Relaxed structures from a DFT study of these cases:
- tetrakis(dimethylamido)hafnium adsorbed on a full inhibitor layer of butylphosphonic acid (bound by BuPO3H2 → PC4H10O3* + ½ H2; 5.4 per nm²) on bare W(110)
- the reaction [C4H10O3P]H* + Hf(NMe2)4 → [C4H10O3P]Hf(NMe2)3* + HNMe2 (Hf(NMe2)4 = tetrakis(dimethylamido)hafnium) at a full inhibitor layer of butylphosphonic acid (bound by BuPO3H2 → PC4H10O3* + ½ H2; 5.4 per nm²) on bare W(110)
- the reaction Hf(NMe2)4 → C8H23HfN4* + H* (by C-H scission; Hf(NMe2)4 = tetrakis(dimethylamido)hafnium) at a full inhibitor layer of butylphosphonic acid (bound by BuPO3H2 → PC4H10O3* + ½ H2; 5.4 per nm²) on bare W(110)
- the reaction Hf(NMe2)4 → Hf(NMe2)3* + NMe2* (Hf(NMe2)4 = tetrakis(dimethylamido)hafnium) at a full inhibitor layer of butylphosphonic acid (bound by BuPO3H2 → PC4H10O3* + ½ H2; 5.4 per nm²) on bare W(110)
- tetrakis(dimethylamido)hafnium adsorbed on a full inhibitor layer of butylphosphonic acid (bound by BuPO3H2 → PC4H10O3* + ½ H2; 5.4 per nm²), less one molecule per cell, on bare W(110)
- the reaction [C4H10O3P]H* + Hf(NMe2)4 → [C4H10O3P]Hf(NMe2)3* + HNMe2 (Hf(NMe2)4 = tetrakis(dimethylamido)hafnium) at a full inhibitor layer of butylphosphonic acid (bound by BuPO3H2 → PC4H10O3* + ½ H2; 5.4 per nm²), less one molecule per cell, on bare W(110)
- the reaction Hf(NMe2)4 → C8H23HfN4* + H* (by C-H scission; Hf(NMe2)4 = tetrakis(dimethylamido)hafnium) at a full inhibitor layer of butylphosphonic acid (bound by BuPO3H2 → PC4H10O3* + ½ H2; 5.4 per nm²), less one molecule per cell, on bare W(110)
- the reaction Hf(NMe2)4 → Hf(NMe2)3* + NMe2* (Hf(NMe2)4 = tetrakis(dimethylamido)hafnium) at a full inhibitor layer of butylphosphonic acid (bound by BuPO3H2 → PC4H10O3* + ½ H2; 5.4 per nm²), less one molecule per cell, on bare W(110)

They can include metastable forms and reference structures, such as a clean host or a free molecule. Learned potentials proposed many of the starting structures, and made any amorphous part.

A slab (C36H94HfN4O21P7W84), relaxed in r2SCAN+rVV10 with the first 42 atoms held:
247
Lattice="12.9382 0 0 -5.9863 11.47 0 0 0 35" pbc="T T F"
W 3.862 0.273 6
W 11.586 0.819 6
W 6.373 1.365 6
W 1.159 1.912 6
W 8.883 2.458 6
W 3.669 3.004 6
W -1.545 3.55 6
W 6.179 4.096 6
W 0.965 4.643 6
W 8.69 5.189 6
W 3.476 5.735 6
W -1.738 6.281 6
W 5.986 6.827 6
W 0.772 7.374 6
W 8.497 7.92 6
W 3.283 8.466 6
W -1.931 9.012 6
W 5.793 9.558 6
W 0.579 10.104 6
W -4.635 10.651 6
W 3.09 11.197 6
W 0 0 8.235
W 7.724 0.546 8.235
W 2.51 1.092 8.235
W 10.235 1.639 8.235
W 5.021 2.185 8.235
W -0.193 2.731 8.235
W 7.531 3.277 8.235
W 2.317 3.823 8.235
W 10.042 4.37 8.235
W 4.828 4.916 8.235
W -0.386 5.462 8.235
W 7.338 6.008 8.235
W 2.124 6.554 8.235
W -3.09 7.101 8.235
W 4.635 7.647 8.235
W -0.579 8.193 8.235
W 7.145 8.739 8.235
W 1.931 9.285 8.235
W -3.283 9.832 8.235
W 4.441 10.378 8.235
W -0.772 10.924 8.235
W -1.542 3.549 10.438
W 3.863 0.282 10.469
W 11.586 0.826 10.471
W 6.373 1.367 10.478
W 1.152 1.909 10.472
W 8.893 2.459 10.463
W 3.664 3.013 10.481
W 6.184 4.099 10.479
W 0.971 4.641 10.479
W 8.692 5.19 10.474
W 3.481 5.737 10.48
W -1.726 6.285 10.454
W 5.98 6.819 10.484
W 0.786 7.394 10.466
W 8.489 7.908 10.457
W 3.286 8.459 10.478
W -1.933 9.017 10.453
W 5.787 9.552 10.487
W 0.573 10.105 10.467
W -4.648 10.653 10.462
W 3.08 11.183 10.457
W 7.728 0.551 12.642
W 10.238 1.638 12.573
W 10.063 4.372 12.644
W -0.399 5.456 12.553
W -3.054 7.12 12.638
W -3.312 9.816 12.589
W 0.003 0.028 12.68
W 2.536 1.067 12.657
W 5.047 2.192 12.677
W -0.218 2.732 12.701
W 7.571 3.277 12.652
W 2.329 3.828 12.652
W 4.844 4.908 12.731
W 7.376 6 12.69
W 2.066 6.563 12.676
W 4.608 7.611 12.691
W -0.583 8.192 12.68
W 7.125 8.723 12.676
W 1.941 9.323 12.68
W 4.443 10.375 12.656
W -0.793 10.923 12.651
O 5.224 2.191 14.809
O -0.2 2.697 14.847
O 4.993 5.013 14.826
O 7.613 6.008 14.844
O -3.019 7.138 14.809
O -0.456 8.181 14.816
O 7.029 8.833 14.824
O 1.874 9.276 14.795
O 6.888 11.405 14.811
O 2.744 0.86 14.857
O 7.607 3.175 14.892
O 1.632 6.751 14.912
O 4.539 7.5 14.9
O -3.282 9.834 14.887
O -0.998 10.944 14.902
O 9.757 4.603 14.989
O 4.752 10.083 14.99
O 7.352 0.719 15.093
H 2.692 2.55 15.064
O 2.267 3.454 15.075
H 9.06 3.89 15.081
H -2.936 8.924 15.08
H 4.405 9.152 15.106
H 0.717 11.449 15.162
P 9.039 6.024 15.34
P 0.99 8.14 15.299
P 6.348 10.092 15.319
P -2.437 11.131 15.341
P 6.621 2.136 15.383
H 0.868 5.623 15.453
P 0.795 3.403 15.705
P 4.692 6.205 15.712
H 2.614 6.208 15.938
O 0.445 4.876 16.023
O 3.375 5.959 16.543
H 6.602 7.123 16.713
H -1.66 5.605 16.797
H 11.672 0.694 17.146
H 0.941 1.521 17.092
H 6.431 5.43 17.108
C 9.179 6.06 17.131
C 5.884 6.375 17.054
C 1.041 8.249 17.101
C 6.403 10.127 17.111
C -2.594 11.144 17.138
C 6.374 2.259 17.159
H 1.992 10.177 17.155
H 0.247 10.254 17.213
H 2.442 0.18 17.329
C 0.921 2.596 17.294
H 5.663 3.09 17.254
H 1.922 7.694 17.432
H -3.337 9.135 17.39
H 7.459 10.256 17.381
H 4.169 0.326 17.548
H 5.828 1.358 17.455
H 8.667 5.177 17.523
H 8.637 6.927 17.518
H 0.166 7.729 17.503
H 6.097 9.15 17.493
H 3.043 2.75 17.649
C -2.285 6.074 17.56
H -1.949 7.111 17.622
C 1.11 9.698 17.595
H 4.488 10.977 17.599
H 8.209 3.262 17.7
H -1.625 9.303 17.73
C 5.546 11.238 17.714
H -0.025 2.802 17.808
C -2.593 9.796 17.851
H 8.174 1.57 18.145
C 7.559 2.475 18.093
C 2.11 3.06 18.134
H 2.143 4.154 18.156
H 4.653 7.623 18.327
C 5.293 6.737 18.414
H 0.09 5.15 18.587
H 10.636 4.305 18.765
H 4.63 5.934 18.755
C -2.045 5.364 18.886
H 6.986 7.845 19.149
C 1.171 9.81 19.117
C 11.856 0.004 19.182
H -0.037 0.325 19.272
H 10.975 1.982 19.254
H 3.329 9.694 19.287
C -2.917 9.964 19.332
H 6.36 3.713 19.363
C -0.604 5.493 19.358
H -3.905 10.432 19.427
H 1.102 10.869 19.399
H 2.081 1.423 19.533
C 7.045 2.863 19.48
H 7.047 6.133 19.511
C 6.369 6.994 19.463
H 2.517 8.144 19.512
C 2.061 2.519 19.557
H -0.353 6.536 19.571
H 0.293 9.321 19.561
H -2.723 5.756 19.653
H -3.626 7.947 19.684
C 2.441 9.214 19.712
H 5.794 10.526 19.731
H 9.904 0.691 19.79
C 10.94 1.04 19.809
H -2.203 10.668 19.776
H 6.433 2.041 19.871
H 4.173 2.745 19.978
H 1.103 2.797 20.013
H -1.917 8.178 20.046
H 8.746 4.041 20.121
C -2.901 8.652 20.099
H -0.423 4.918 20.27
C 3.212 3.034 20.409
C 8.12 3.228 20.492
H 3.193 4.126 20.469
H 8.774 2.382 20.71
H 11.202 1.252 20.848
C 5.786 7.267 20.843
H 5.089 8.109 20.817
H 2.476 9.342 20.796
H 1.558 6.411 21.12
H 5.495 0.121 21.216
H 5.232 6.397 21.209
H -3.145 8.799 21.154
H 3.171 2.641 21.427
H 7.674 3.556 21.433
H 6.566 7.498 21.572
H -0.925 9.95 21.714
H -0.807 7.022 21.972
H 4.786 10.334 21.964
C 1.892 6.607 22.148
H 2.925 6.959 22.101
C -0.698 10.951 22.088
H 3.309 11.29 22.136
H 7.041 1.429 22.644
H -1.606 11.348 22.569
H 1.881 5.643 22.681
C 4.074 10.746 22.696
N 1.063 7.588 22.81
C -0.316 7.161 22.945
N 0.423 10.909 22.993
H 10.615 0.006 23.308
C 6.773 0.757 23.473
H -0.399 6.213 23.499
H -0.9 7.908 23.5
N 3.477 9.707 23.503
H 5.201 8.488 23.622
Hf 1.487 9.339 23.732
H 5.957 1.234 24.036
H 7.646 0.706 24.137
C 4.469 8.986 24.274
H 3.996 8.215 24.89
H 5.028 9.65 24.95
H 1.431 6.97 25.648
N 1.085 9.039 25.716
H 0.627 11.046 26.144
C 1.172 7.751 26.368
C 0.698 10.077 26.645
H 0.217 7.467 26.837
H -0.283 9.873 27.102
H 1.934 7.743 27.162
H 1.422 10.18 27.468

A slab (C28H70O21P7W84), relaxed in r2SCAN+rVV10 with the first 42 atoms held:
210
Lattice="12.9382 0 0 -5.9863 11.47 0 0 0 30" pbc="T T F"
W 3.862 0.273 6
W 11.586 0.819 6
W 6.373 1.365 6
W 1.159 1.912 6
W 8.883 2.458 6
W 3.669 3.004 6
W -1.545 3.55 6
W 6.179 4.096 6
W 0.965 4.643 6
W 8.69 5.189 6
W 3.476 5.735 6
W -1.738 6.281 6
W 5.986 6.827 6
W 0.772 7.374 6
W 8.497 7.92 6
W 3.283 8.466 6
W -1.931 9.012 6
W 5.793 9.558 6
W 0.579 10.104 6
W -4.635 10.651 6
W 3.09 11.197 6
W 0 0 8.235
W 7.724 0.546 8.235
W 2.51 1.092 8.235
W 10.235 1.639 8.235
W 5.021 2.185 8.235
W -0.193 2.731 8.235
W 7.531 3.277 8.235
W 2.317 3.823 8.235
W 10.042 4.37 8.235
W 4.828 4.916 8.235
W -0.386 5.462 8.235
W 7.338 6.008 8.235
W 2.124 6.554 8.235
W -3.09 7.101 8.235
W 4.635 7.647 8.235
W -0.579 8.193 8.235
W 7.145 8.739 8.235
W 1.931 9.285 8.235
W -3.283 9.832 8.235
W 4.441 10.378 8.235
W -0.772 10.924 8.235
W -1.534 3.547 10.443
W -1.937 9.018 10.442
W 3.861 0.283 10.47
W 11.577 0.82 10.457
W 6.378 1.36 10.478
W 1.162 1.918 10.469
W 8.897 2.463 10.469
W 3.67 3.008 10.473
W 6.19 4.096 10.48
W 0.98 4.658 10.467
W 8.692 5.185 10.485
W 3.488 5.73 10.475
W -1.736 6.282 10.452
W 5.981 6.821 10.48
W 0.785 7.392 10.46
W 8.479 7.91 10.452
W 3.282 8.46 10.477
W 5.78 9.552 10.488
W 0.576 10.102 10.471
W -4.652 10.661 10.461
W 3.078 11.178 10.468
W 10.238 1.658 12.581
W -0.242 2.756 12.615
W -0.368 5.436 12.576
W -3.069 7.139 12.622
W -3.317 9.82 12.574
W -0.003 0.071 12.663
W 7.724 0.54 12.654
W 2.537 1.074 12.696
W 5.042 2.169 12.667
W 7.569 3.275 12.69
W 2.343 3.808 12.689
W 10.029 4.368 12.724
W 4.855 4.905 12.718
W 7.381 6.007 12.717
W 2.092 6.556 12.663
W 4.61 7.619 12.701
W -0.578 8.163 12.658
W 7.107 8.729 12.673
W 1.945 9.314 12.719
W 4.435 10.369 12.653
W -0.795 10.907 12.653
H -0.423 4.149 13.944
O -0.458 8.035 14.738
O 2.731 0.773 14.834
O 5.155 2.147 14.76
O 7.517 3.156 14.827
O 2.27 3.67 14.795
O 9.931 4.688 14.753
O 4.983 5.017 14.797
O 7.697 5.974 14.811
O 1.669 6.635 14.765
O -3.056 7.218 14.768
O 7.038 8.868 14.813
O 1.821 9.171 14.847
O -3.293 9.764 14.848
O 6.916 11.428 14.796
O 4.596 7.517 14.872
O -1.003 10.873 14.852
H -3.057 8.795 15.038
O 7.289 0.709 15.11
O 4.797 10.123 15.076
H 4.447 9.191 15.16
H 0.66 11.433 15.185
P 9.169 5.932 15.25
P 0.985 7.954 15.255
P -2.446 11.049 15.307
H 0.595 1.416 15.434
P 6.547 2.134 15.363
P 6.391 10.121 15.361
P 4.701 6.217 15.686
H 0.058 4.926 15.773
H 2.599 6.145 15.815
O 0.461 2.225 15.988
P 1.503 3.39 16.044
O 0.608 4.607 16.514
O 3.362 6.015 16.481
H -1.899 3.781 16.557
H 6.616 5.512 16.83
H 8.548 3.855 16.942
H 6.461 7.242 16.891
H 9.783 1.719 17.005
C 9.351 5.849 17.046
C 5.902 6.312 17.029
C 6.284 2.348 17.138
C 0.891 7.799 17.051
C 6.627 10.21 17.147
C -2.515 11.039 17.102
H 5.203 2.461 17.234
H 3.486 3.774 17.158
H 2.959 2.099 17.299
H -2.598 6.27 17.265
H 1.149 6.769 17.293
H -0.163 7.915 17.312
H -2.473 8.885 17.298
H 7.028 11.214 17.329
C 2.636 3.136 17.4
H 6.709 3.321 17.396
H 7.424 9.499 17.39
H -3.559 11.233 17.366
H 4.058 0.424 17.454
C 10.583 3.652 17.538
H 8.613 6.507 17.509
H -0.927 9.684 17.499
H 1.633 9.786 17.483
C 9.256 4.404 17.566
H 2.812 8.511 17.678
C -1.987 9.762 17.744
H 4.607 10.671 17.748
H 11.363 1.641 17.768
C 10.405 2.162 17.789
H 6.339 0.319 17.899
C 1.761 8.762 17.851
H 5.025 8.977 17.918
H 7.864 1.165 18.029
C 5.414 9.993 18.046
C 6.784 1.296 18.123
H -1.67 4.091 18.273
C 5.333 6.191 18.44
H 0.16 2.57 18.569
H 8.861 4.401 18.588
H 4.814 5.232 18.551
H 4.57 6.957 18.613
H 9.931 1.966 18.758
C 2.116 3.422 18.807
H 1.775 4.46 18.859
H 1.355 1.449 19.189
C 1.003 2.487 19.259
H 7.172 5.529 19.332
C 1.448 8.701 19.343
H -4.106 8.755 19.272
C -2.173 9.72 19.26
H 6.934 7.264 19.395
H -4.199 10.513 19.373
C 6.427 1.712 19.548
H 2.96 3.342 19.503
C 6.416 6.303 19.506
H 0.421 9.043 19.502
C 5.778 10.23 19.509
H 5.335 1.786 19.632
H 0.869 6.615 19.578
H 6.205 11.236 19.605
H 6.81 2.725 19.722
H 2.599 6.897 19.727
H -1.641 8.847 19.65
C -3.627 9.642 19.696
H -1.695 10.6 19.708
H 6.571 9.535 19.801
H 2.085 9.414 19.868
C 1.616 7.316 19.958
H 3.8 10.778 20.188
H 4.184 9.07 20.401
C 4.598 10.08 20.452
H 0.608 11.226 20.471
H 8.058 0.731 20.579
C 6.967 0.773 20.614
C 0.536 2.784 20.676
H 0.133 3.798 20.746
H -3.715 9.579 20.782
C 5.862 6.173 20.917
H -0.247 2.093 20.994
H 1.512 7.351 21.044
H 5.373 5.204 21.054
H 5.118 6.947 21.119
H 1.361 2.709 21.39
H 4.883 10.273 21.489
H 6.68 1.098 21.616
H 6.648 6.26 21.669

A slab (C36H94HfN4O21P7W84), relaxed in r2SCAN+rVV10 with the first 42 atoms held:
247
Lattice="12.9382 0 0 -5.9863 11.47 0 0 0 35" pbc="T T F"
W 3.862 0.273 6
W 11.586 0.819 6
W 6.373 1.365 6
W 1.159 1.912 6
W 8.883 2.458 6
W 3.669 3.004 6
W -1.545 3.55 6
W 6.179 4.096 6
W 0.965 4.643 6
W 8.69 5.189 6
W 3.476 5.735 6
W -1.738 6.281 6
W 5.986 6.827 6
W 0.772 7.374 6
W 8.497 7.92 6
W 3.283 8.466 6
W -1.931 9.012 6
W 5.793 9.558 6
W 0.579 10.104 6
W -4.635 10.651 6
W 3.09 11.197 6
W 0 0 8.235
W 7.724 0.546 8.235
W 2.51 1.092 8.235
W 10.235 1.639 8.235
W 5.021 2.185 8.235
W -0.193 2.731 8.235
W 7.531 3.277 8.235
W 2.317 3.823 8.235
W 10.042 4.37 8.235
W 4.828 4.916 8.235
W -0.386 5.462 8.235
W 7.338 6.008 8.235
W 2.124 6.554 8.235
W -3.09 7.101 8.235
W 4.635 7.647 8.235
W -0.579 8.193 8.235
W 7.145 8.739 8.235
W 1.931 9.285 8.235
W -3.283 9.832 8.235
W 4.441 10.378 8.235
W -0.772 10.924 8.235
W -1.538 3.544 10.443
W -1.937 9.017 10.448
W 0.574 10.103 10.449
W 3.849 0.288 10.472
W 11.581 0.818 10.461
W 6.376 1.371 10.48
W 1.147 1.903 10.467
W 8.903 2.469 10.471
W 3.662 3.009 10.48
W 6.187 4.1 10.488
W 0.98 4.651 10.461
W 8.692 5.181 10.493
W 3.488 5.746 10.472
W -1.732 6.276 10.453
W 5.982 6.816 10.491
W 0.788 7.393 10.463
W 8.482 7.906 10.456
W 3.288 8.456 10.472
W 5.785 9.553 10.492
W -4.647 10.659 10.476
W 3.082 11.186 10.464
W 7.735 0.559 12.627
W 10.256 1.649 12.585
W -0.191 2.742 12.615
W 2.299 3.823 12.591
W -0.381 5.441 12.551
W -3.058 7.12 12.622
W -3.31 9.813 12.581
W 4.442 10.376 12.648
W -0.784 10.919 12.61
W -0.002 0.054 12.698
W 5.02 2.185 12.688
W 7.569 3.272 12.697
W 10.078 4.361 12.733
W 4.822 4.901 12.733
W 7.39 5.989 12.725
W 2.071 6.556 12.682
W 4.611 7.614 12.701
W -0.582 8.176 12.66
W 7.114 8.72 12.682
W 1.944 9.317 12.655
W 2.527 1.089 12.759
O 1.857 9.287 14.727
O -0.914 10.867 14.718
O 5.132 2.145 14.805
O 7.481 3.179 14.807
O 4.972 4.984 14.816
O 7.712 5.942 14.843
O -3.032 7.202 14.758
O -0.475 8.195 14.813
O 7.048 8.851 14.798
O 6.887 11.429 14.807
O 2.799 0.681 14.898
O 9.988 4.684 14.891
O 1.578 6.76 14.926
O 4.583 7.483 14.928
O -3.195 9.7 14.908
H -2.959 8.717 15.049
H 6.538 0.031 15.156
O 7.241 0.734 15.221
H 4.505 9.113 15.208
O 4.811 10.066 15.175
P 9.174 5.948 15.284
P 0.977 8.171 15.275
P -2.324 10.975 15.302
P 6.526 2.17 15.398
P 6.411 10.108 15.365
H 1.864 3.162 15.485
H -1.716 3.922 15.546
P 4.653 6.166 15.713
H 0.691 5.674 15.827
H 2.549 6.262 15.837
O -0.969 3.319 15.88
H 9.235 2.899 16.172
H 1.157 1.785 16.255
C 1.514 2.8 16.465
O 3.292 5.95 16.468
O 0.34 5.319 16.698
H 2.262 10.172 16.747
P 0.107 3.772 16.889
H 6.459 5.328 16.879
H 3.517 2.431 16.995
H 10.446 2.022 17.076
C 5.796 6.157 17.112
C 9.292 6.155 17.078
H 6.419 7.053 17.067
C 1.081 8.419 17.078
H 7.808 9.617 17.084
C 6.854 10.152 17.108
H -0.892 10.72 17.094
C -1.957 10.966 17.069
C 6.362 2.528 17.166
C 9.546 2.624 17.177
H -2.593 6.42 17.247
H 5.384 3.001 17.287
H 7.096 3.314 17.319
H 8.712 7.064 17.28
H 3.193 8.804 17.276
H 7.091 11.198 17.33
H 3.954 0.542 17.37
H 0.125 8.857 17.385
C 2.629 2.823 17.498
C 2.254 9.34 17.453
H 8.794 1.977 17.613
H 1.161 7.443 17.554
H 2.872 3.861 17.747
H -2.15 4.238 17.836
H -2.674 9.043 17.772
H 7.384 0.775 17.92
H 7.852 4.759 17.857
H 5.528 8.64 17.945
C 8.879 5.045 18.043
C 9.81 3.835 18.067
C -2.676 10.095 18.086
C 6.592 1.456 18.233
C 5.997 9.583 18.233
H -3.72 10.392 18.168
H 5.708 0.834 18.356
O -0.231 3.633 18.369
H 4.461 5.096 18.426
H 2.23 0.968 18.518
H -0.044 6.037 18.514
C 5.11 5.976 18.47
H 5.182 10.273 18.464
H 11.642 1.525 18.666
H 4.435 6.818 18.653
C 2.341 2.028 18.769
H 2.818 10.86 18.822
C 2.25 9.925 18.868
H 8.884 5.481 19.047
H 2.186 6.385 18.971
H 9.868 3.472 19.1
H 1.23 10.224 19.138
H 1.378 2.322 19.189
H 7.594 8.55 19.218
H 4.406 1.938 19.391
H 1.798 4.737 19.448
C 6.911 9.379 19.445
H -1.003 9.8 19.395
C -2.001 10.243 19.449
H 7.881 2.652 19.457
H 6.672 4.94 19.524
N 0.143 6.047 19.517
H 7.558 10.258 19.521
C 6.94 2.109 19.569
H 0.367 8.158 19.608
H -1.834 11.304 19.641
C 11.581 1.106 19.667
C 1.591 5.786 19.663
C 6.045 5.82 19.663
H 6.731 6.669 19.718
H 3.852 8.736 19.683
H 12.346 0.327 19.758
H 10.6 0.611 19.772
C 3.439 2.218 19.8
H 6.186 2.872 19.791
H -1.281 7.551 19.794
C -0.237 7.362 20.039
C 2.863 9.084 19.978
H 3.51 3.268 20.095
H 2.276 8.206 20.236
Hf -0.898 4.126 20.43
H -3.165 8.658 20.383
C -2.788 9.657 20.612
H 7.892 0.479 20.651
H 3.274 1.63 20.706
N 11.762 2.119 20.675
H 1.888 5.995 20.69
H 6.14 0.537 20.84
C 7.039 1.153 20.751
H 5.635 8.26 20.809
C 6.25 9.157 20.794
H -3.654 10.278 20.848
H 2.983 9.673 20.892
H 4.718 4.733 20.989
C 5.278 5.671 20.971
H 8.247 4.223 21.111
H 4.556 6.482 21.106
H 9.037 6.523 21.132
H -0.112 7.378 21.124
H 5.61 10 21.062
N 10.279 4.808 21.228
H 9.406 2.889 21.276
H 1.533 2.847 21.42
H -2.206 6.853 21.515
H -2.176 9.589 21.514
C 9.191 3.911 21.584
H 7.006 9.049 21.577
H 7.158 1.702 21.687
C -3.014 6.141 21.664
H 5.947 5.673 21.835
C 11.72 1.516 21.994
H 12.519 0.767 22.121
N 0.261 4.376 22.078
H 10.765 0.992 22.158
C 1.451 3.57 22.233
H 2.374 4.173 22.243
H 9.021 3.914 22.672
H 9.674 6.151 22.737
H -1.11 2.271 22.774
H -0.873 5.796 23.129
H 1.424 3.001 23.175
C 0.061 5.241 23.217
H 0.882 5.967 23.33
H 0.019 4.663 24.153

A slab (C34H87HfN3O21P7W84), relaxed in r2SCAN+rVV10 with the first 42 atoms held:
237
Lattice="12.9382 0 0 -5.9863 11.47 0 0 0 35" pbc="T T F"
W 3.862 0.273 6
W 11.586 0.819 6
W 6.373 1.365 6
W 1.159 1.912 6
W 8.883 2.458 6
W 3.669 3.004 6
W -1.545 3.55 6
W 6.179 4.096 6
W 0.965 4.643 6
W 8.69 5.189 6
W 3.476 5.735 6
W -1.738 6.281 6
W 5.986 6.827 6
W 0.772 7.374 6
W 8.497 7.92 6
W 3.283 8.466 6
W -1.931 9.012 6
W 5.793 9.558 6
W 0.579 10.104 6
W -4.635 10.651 6
W 3.09 11.197 6
W 0 0 8.235
W 7.724 0.546 8.235
W 2.51 1.092 8.235
W 10.235 1.639 8.235
W 5.021 2.185 8.235
W -0.193 2.731 8.235
W 7.531 3.277 8.235
W 2.317 3.823 8.235
W 10.042 4.37 8.235
W 4.828 4.916 8.235
W -0.386 5.462 8.235
W 7.338 6.008 8.235
W 2.124 6.554 8.235
W -3.09 7.101 8.235
W 4.635 7.647 8.235
W -0.579 8.193 8.235
W 7.145 8.739 8.235
W 1.931 9.285 8.235
W -3.283 9.832 8.235
W 4.441 10.378 8.235
W -0.772 10.924 8.235
W -1.528 3.541 10.435
W 8.482 7.908 10.449
W -1.937 9.023 10.435
W 3.851 0.288 10.476
W 11.578 0.815 10.466
W 6.371 1.368 10.477
W 1.151 1.902 10.471
W 8.899 2.464 10.472
W 3.665 3.01 10.48
W 6.189 4.097 10.482
W 0.985 4.655 10.468
W 8.693 5.182 10.481
W 3.497 5.745 10.465
W -1.73 6.274 10.45
W 5.982 6.82 10.488
W 0.792 7.396 10.456
W 3.283 8.462 10.481
W 5.784 9.55 10.492
W 0.58 10.107 10.462
W -4.653 10.662 10.473
W 3.079 11.182 10.461
W 7.723 0.547 12.646
W 10.263 1.66 12.582
W -0.189 2.73 12.617
W 2.321 3.833 12.614
W -0.372 5.448 12.566
W -3.066 7.129 12.597
W -0.577 8.175 12.635
W -3.315 9.815 12.578
W -0.792 10.916 12.63
W 0.002 0.065 12.706
W 5.027 2.181 12.687
W 7.573 3.276 12.681
W 10.068 4.36 12.726
W 4.822 4.898 12.728
W 7.383 6.002 12.715
W 2.102 6.581 12.675
W 4.611 7.617 12.715
W 7.108 8.731 12.685
W 1.943 9.325 12.72
W 4.433 10.366 12.657
W 2.532 1.076 12.761
H 0.608 4.041 13.723
O 9.935 4.691 14.727
O 1.668 6.654 14.746
O -3.041 7.214 14.735
O -0.481 8.04 14.688
O -0.937 10.857 14.742
O 5.197 2.117 14.788
O 7.544 3.145 14.815
O 4.937 4.993 14.799
O 7.705 5.978 14.806
O 7 8.881 14.804
O -3.225 9.7 14.83
O 6.858 11.44 14.849
O 2.788 0.691 14.944
O 4.581 7.492 14.901
O 1.78 9.185 14.862
O 7.364 0.68 14.988
H -3.021 8.71 15.008
O 4.728 10.127 15.011
H 4.351 9.217 15.145
H 0.788 11.37 15.118
P 9.181 5.936 15.232
P 0.953 7.944 15.239
P 6.607 2.086 15.339
P -2.355 10.956 15.308
P 6.319 10.12 15.36
P 4.672 6.187 15.705
H 9.702 2.16 15.947
H 2.553 5.956 15.939
H 0.723 1.575 16.218
H -1.705 4.063 16.481
O 0.956 4.328 16.478
O 3.356 5.968 16.535
H 11.219 1.598 16.66
H 6.602 5.414 16.748
C 10.312 2.169 16.856
H 6.472 7.138 16.949
H 8.526 3.929 17.008
C 9.407 5.87 17.017
C 5.906 6.206 17.031
C 0.719 7.761 17.017
H 3.266 2.141 17.128
C 6.472 2.163 17.135
H -1.156 10.093 17.072
C -2.063 10.707 17.068
O 0.624 1.845 17.15
H -2.548 6.316 17.204
H 0.693 6.675 17.172
H -0.296 8.123 17.212
C 6.456 10.089 17.152
H 5.409 2.303 17.338
C 10.628 3.602 17.261
H 3.504 3.862 17.323
H 7.282 9.401 17.345
H 6.96 3.093 17.434
H -3.556 9.184 17.382
H 4.208 0.205 17.491
P 1.239 3.287 17.478
C 9.355 4.421 17.519
H 8.659 6.504 17.501
H 6.796 11.085 17.451
H 7.991 0.674 17.555
H 9.754 1.649 17.642
H 4.767 8.793 17.604
H 2.717 8.104 17.741
C 3 2.997 17.756
H 1.687 9.526 17.779
H 6.364 0.14 17.887
C -3.127 10.036 17.923
C 7.031 1.004 17.958
C 1.702 8.446 17.958
C 5.261 9.681 18.011
H 4.508 10.478 18.012
H -3.947 10.733 18.113
H -1.695 3.615 18.165
C 5.379 5.974 18.446
H 4.69 5.127 18.453
H 9.122 4.411 18.589
H 4.789 6.834 18.775
O 0.649 3.574 18.901
H -1.886 8.682 19.031
H 7.041 4.802 19.133
H 1.276 5.995 19.093
C 3.406 2.8 19.216
C -2.538 9.537 19.242
H 3.232 0.677 19.251
H 4.5 2.812 19.284
C 7.197 1.399 19.422
H -0.999 6.149 19.368
H 7.224 6.513 19.443
C 1.358 8.144 19.417
H 6.422 8.52 19.379
C 5.768 9.396 19.424
H 8.002 2.141 19.5
C 6.492 5.695 19.451
H -2.74 6.264 19.62
H 0.293 8.344 19.579
H 6.416 10.225 19.73
H -1.887 10.308 19.671
H 11.246 0.557 19.806
H 1.803 1.479 19.831
H 6.289 1.903 19.773
H 10.664 2.221 19.763
H 3.071 3.669 19.793
H 2.759 6.54 19.845
C 1.679 6.709 19.815
C 2.899 1.516 19.861
H -4.236 8.346 19.87
H 2.382 11.135 19.943
C -1.782 6.099 20.132
H 1.895 8.829 20.077
H 4.045 8.342 20.215
C 7.49 0.202 20.308
C -3.601 9.148 20.255
H 0.667 10.968 20.3
C 10.993 1.419 20.433
C 4.696 9.177 20.476
H -4.248 10 20.481
H 4.068 10.062 20.593
Hf -0.102 3.659 20.733
N -1.768 4.821 20.815
H 1.277 6.472 20.804
H -1.632 6.943 20.824
H 5.301 4.62 20.903
C 5.96 5.491 20.863
H 9.075 4.687 21.023
H 10.131 1.144 21.059
H 5.382 6.358 21.195
H -3.161 8.8 21.192
H 7.676 0.491 21.345
C 3.387 1.325 21.29
H 4.479 1.356 21.341
N -0.828 1.86 21.251
H 5.142 8.96 21.45
H 3.024 4.636 21.579
C 9.993 4.636 21.631
H 6.766 5.33 21.581
H 3.064 0.362 21.694
H 6.865 11.418 21.768
H 2.998 2.105 21.947
H 10.014 3.661 22.123
C -0.425 0.884 22.236
N 1.104 4.169 22.292
H 9.904 5.409 22.411
C 2.445 4.66 22.502
H 0.397 1.272 22.84
H 11.681 0.625 22.908
H 2.441 5.701 22.862
H 2.983 4.062 23.252
H -0.692 3.877 23.373
C 0.328 4.248 23.522
H 0.253 5.28 23.893
H 0.779 3.637 24.318
